Relaxed point defects in WScB4 (Immm)

Each is one defect in a periodic cell, named by the atoms that it adds and removes. Nearby atoms may have rearranged, and its site needn't be the most stable one. Unless it was free, the lattice is the bulk crystal's, which may come from another functional.

One interstitial H atom (B12HSc3W3), relaxed in r2SCAN with the lattice free:
19
Lattice="0 5.3168 0.003 0 5.313 -6.7034 -4.6428 -7.9695 10.0551" pbc="T T T"
W -1.537 7.964 -3.339
B -1.539 4.437 -1.67
B -1.54 6.185 -1.672
Sc -1.577 2.634 0.017
W -3.097 5.308 0.013
B -1.562 -0.871 1.722
B -1.551 0.87 1.708
B -3.096 1.78 1.682
B -3.095 3.528 1.68
W -4.639 -2.628 3.362
Sc -3.057 -0.022 3.369
H -4.639 0.958 3.639
B -3.073 -3.527 5.074
B -3.084 -1.786 5.06
B -4.639 -0.888 5.057
B -4.639 0.866 5.063
Sc -4.639 -2.656 6.716
B -4.639 -6.189 8.407
B -4.639 -4.455 8.354
